Relaxed structures: R-3m Ge4As2Te7(0001) on F-43m InP(111)A

4 cells of Ge4As2Te7(0001) on 4 of InP(111)A, with [11-20] along [10-1]; the film is strained by +0.5% and +0.5% in the plane and −0.2% along its normal. The learned potential PET-MAD placed the film on the substrate, for up to three pairs of terminations. DFT then relaxed up to 6 Å on each side of the interface, with the rest of the substrate held and the rest of the film rigid, and the same atoms of each slab alone.

The interface (8 As, 16 Ge, 28 In, 28 P and 28 Te atoms), relaxed in r2SCAN+rVV10:
108
Lattice="8.3241 0 0 4.162 7.2089 0 0 0 60.48" pbc="T T F"
In 2.091 1.188 7.469
P 10.403 6.006 8.547
P 4.054 2.339 8.764
P 8.445 2.329 8.755
P 6.247 6.134 8.767
In 6.249 3.601 9.28
In 10.407 3.769 9.69
In 8.472 7.128 9.695
In 12.339 7.119 9.691
P 6.243 3.603 11.975
P 2.084 3.61 12.22
P 4.159 7.205 12.219
P 8.328 7.207 12.221
In 2.081 1.202 12.988
In 6.243 1.202 12.988
In 4.162 4.806 12.988
In 8.324 4.806 12.988
P 2.081 1.202 15.537
P 6.243 1.202 15.537
P 4.162 4.806 15.537
P 8.324 4.806 15.537
In 4.162 2.403 16.386
In 8.324 2.403 16.386
In 6.243 6.007 16.386
In 10.405 6.007 16.386
P 4.162 2.403 18.935
P 8.324 2.403 18.935
P 6.243 6.007 18.935
P 10.405 6.007 18.935
In 0 0 19.785
In 4.162 0 19.785
In 2.081 3.604 19.785
In 6.243 3.604 19.785
P 0 0 22.334
P 4.162 0 22.334
P 2.081 3.604 22.334
P 6.243 3.604 22.334
In 2.081 1.202 23.183
In 6.243 1.202 23.183
In 4.162 4.806 23.183
In 8.324 4.806 23.183
P 2.061 1.182 25.721
P 6.239 1.188 25.722
P 4.153 4.798 25.722
P 8.321 4.8 25.757
In 4.146 2.386 26.532
In 8.311 2.373 26.621
In 6.212 6 26.625
In 10.42 6.008 26.63
P 4.127 2.372 29.116
P 8.295 2.079 29.186
P 5.968 6.107 29.197
P 10.663 6.143 29.204
In 6.354 3.644 29.405
In 10.225 3.672 29.397
In 8.305 7.009 29.394
Te 4.187 7.014 32.328
Te 2.096 3.406 32.501
Te 6.256 3.404 32.503
Te 8.342 7.008 32.513
As 4.259 4.717 33.947
As 2.137 0.975 33.98
As 6.41 0.962 33.972
As 8.423 4.604 34.004
Te 4.158 2.203 35.841
Te 8.327 2.203 35.806
Te 6.238 5.817 35.802
Te 10.417 5.817 35.794
Ge 2.125 3.426 37.493
Ge 6.287 3.426 37.493
Ge 4.206 7.031 37.493
Ge 8.368 7.031 37.493
Te 2.125 1.022 39.288
Te 6.287 1.022 39.288
Te 4.206 4.627 39.288
Te 8.368 4.627 39.288
Ge 4.206 2.225 40.997
Ge 8.368 2.225 40.997
Ge 6.287 5.829 40.997
Ge 10.449 5.829 40.997
Te 2.125 3.426 42.757
Te 6.287 3.426 42.757
Te 4.206 7.03 42.757
Te 8.368 7.03 42.757
Ge 2.125 1.023 44.515
Ge 6.287 1.023 44.515
Ge 4.206 4.628 44.515
Ge 8.368 4.628 44.515
Te 4.206 2.224 46.226
Te 8.368 2.224 46.226
Te 6.287 5.829 46.226
Te 10.449 5.829 46.226
Ge 2.125 3.426 48.019
Ge 6.287 3.426 48.019
Ge 4.206 7.031 48.019
Ge 8.368 7.031 48.019
Te 2.129 1.024 49.676
Te 6.291 1.024 49.676
Te 4.21 4.629 49.676
Te 8.372 4.629 49.676
As 4.206 2.225 51.505
As 8.368 2.225 51.505
As 6.287 5.83 51.505
As 10.449 5.83 51.505
Te 2.126 3.426 53.032
Te 6.288 3.426 53.032
Te 4.207 7.03 53.032
Te 8.369 7.03 53.032

The strained slab of R-3m Ge4As2Te7(0001) alone (8 As, 16 Ge and 28 Te atoms), relaxed in r2SCAN+rVV10:
52
Lattice="8.3241 0 0 4.162 7.2089 0 0 0 33.6" pbc="T T F"
Te 2.04 3.341 6.495
Te 6.202 3.341 6.497
Te 4.121 6.945 6.497
Te 8.283 6.945 6.495
As 2.168 1.012 8.004
As 6.329 1.012 8.004
As 4.248 4.616 8.005
As 8.411 4.616 8.004
Te 4.106 2.131 9.854
Te 8.268 2.13 9.854
Te 6.187 5.735 9.854
Te 10.349 5.735 9.854
Ge 2.084 3.367 11.537
Ge 6.246 3.367 11.537
Ge 4.165 6.971 11.537
Ge 8.327 6.971 11.537
Te 2.084 0.963 13.331
Te 6.246 0.963 13.331
Te 4.165 4.567 13.331
Te 8.327 4.567 13.331
Ge 4.165 2.165 15.04
Ge 8.327 2.165 15.04
Ge 6.246 5.77 15.04
Ge 10.408 5.77 15.04
Te 2.084 3.366 16.8
Te 6.246 3.366 16.8
Te 4.165 6.97 16.8
Te 8.327 6.97 16.8
Ge 2.084 0.964 18.558
Ge 6.246 0.964 18.558
Ge 4.165 4.568 18.558
Ge 8.327 4.568 18.558
Te 4.165 2.165 20.269
Te 8.327 2.165 20.269
Te 6.246 5.769 20.269
Te 10.408 5.769 20.269
Ge 2.084 3.367 22.062
Ge 6.246 3.367 22.062
Ge 4.165 6.971 22.062
Ge 8.327 6.971 22.062
Te 2.089 0.965 23.72
Te 6.251 0.965 23.72
Te 4.17 4.569 23.72
Te 8.332 4.569 23.72
As 4.165 2.166 25.549
As 8.327 2.166 25.549
As 6.246 5.77 25.549
As 10.408 5.77 25.549
Te 2.085 3.366 27.075
Te 6.247 3.366 27.075
Te 4.166 6.971 27.075
Te 8.328 6.971 27.075

The interface (8 As, 16 Ge, 28 In, 28 P and 28 Te atoms), relaxed in r2SCAN+rVV10:
108
Lattice="8.3241 0 0 4.162 7.2089 0 0 0 60.48" pbc="T T F"
P 4.209 2.432 7.741
P 8.28 2.431 7.738
P 6.242 5.951 7.737
In 0.385 0.223 8.838
In 3.786 0.215 8.831
In 2.081 3.165 8.837
In 6.245 3.604 8.813
P 10.407 3.626 11.348
P 8.344 7.197 11.347
P 12.468 7.197 11.348
P 6.245 3.603 11.375
In 2.082 1.201 12.213
In 6.243 1.217 12.198
In 4.178 4.798 12.198
In 8.311 4.798 12.198
P 2.081 1.202 14.754
P 6.243 1.202 14.754
P 4.162 4.806 14.754
P 8.324 4.806 14.754
In 4.162 2.403 15.604
In 8.324 2.403 15.604
In 6.243 6.007 15.604
In 10.405 6.007 15.604
P 4.162 2.403 18.152
P 8.324 2.403 18.152
P 6.243 6.007 18.152
P 10.405 6.007 18.152
In 0 0 19.002
In 4.162 0 19.002
In 2.081 3.604 19.002
In 6.243 3.604 19.002
P 0 0 21.55
P 4.162 0 21.55
P 2.081 3.604 21.55
P 6.243 3.604 21.55
In 2.081 1.202 22.4
In 6.243 1.202 22.4
In 4.162 4.806 22.4
In 8.324 4.806 22.4
P 2.081 1.202 24.949
P 6.243 1.202 24.949
P 4.162 4.806 24.949
P 8.324 4.806 24.949
In 6.253 5.997 25.735
In 4.164 2.41 25.815
In 8.316 2.411 25.787
In 10.399 6.005 25.828
P 6.302 6.016 28.249
P 8.284 2.481 28.348
P 4.208 2.509 28.399
P 10.409 6.061 28.417
In 0.092 0.072 29.05
In 4.125 0.099 29.165
In 10.396 3.619 29.192
In 6.274 3.713 29.418
P 4.774 6.502 31.411
Te 9.485 3.217 31.995
Te 7.701 6.83 32.021
Te 5.309 3.145 32.223
Te 10.759 6.463 32.166
As 1.342 0.741 33.003
As 2.902 4.358 33.842
As 7.014 4.275 33.94
As 5.219 0.907 34.005
Te 5.222 5.517 35.541
Te 7.348 1.911 35.602
Te 3.174 1.901 35.701
Te 9.413 5.506 35.658
Ge 5.253 3.136 37.302
Ge 9.415 3.136 37.302
Ge 7.334 6.741 37.302
Ge 11.496 6.741 37.302
Te 1.09 0.733 39.097
Te 5.253 0.733 39.097
Te 3.171 4.337 39.097
Te 7.333 4.337 39.097
Ge 3.172 1.935 40.806
Ge 7.334 1.935 40.806
Ge 5.253 5.539 40.806
Ge 9.415 5.539 40.806
Te 5.253 3.136 42.566
Te 9.415 3.136 42.566
Te 7.333 6.74 42.566
Te 11.495 6.74 42.566
Ge 1.091 0.734 44.324
Ge 5.253 0.734 44.324
Ge 3.171 4.338 44.324
Ge 7.334 4.338 44.324
Te 3.171 1.934 46.035
Te 7.333 1.934 46.035
Te 5.252 5.539 46.035
Te 9.415 5.539 46.035
Ge 5.252 3.137 47.828
Ge 9.414 3.137 47.828
Ge 7.333 6.741 47.828
Ge 11.495 6.741 47.828
Te 1.095 0.735 49.485
Te 5.257 0.735 49.485
Te 3.176 4.339 49.485
Te 7.338 4.339 49.485
As 3.171 1.935 51.314
As 7.334 1.935 51.314
As 5.253 5.54 51.314
As 9.415 5.54 51.314
Te 5.254 3.136 52.841
Te 9.416 3.136 52.841
Te 7.335 6.741 52.841
Te 11.497 6.741 52.841
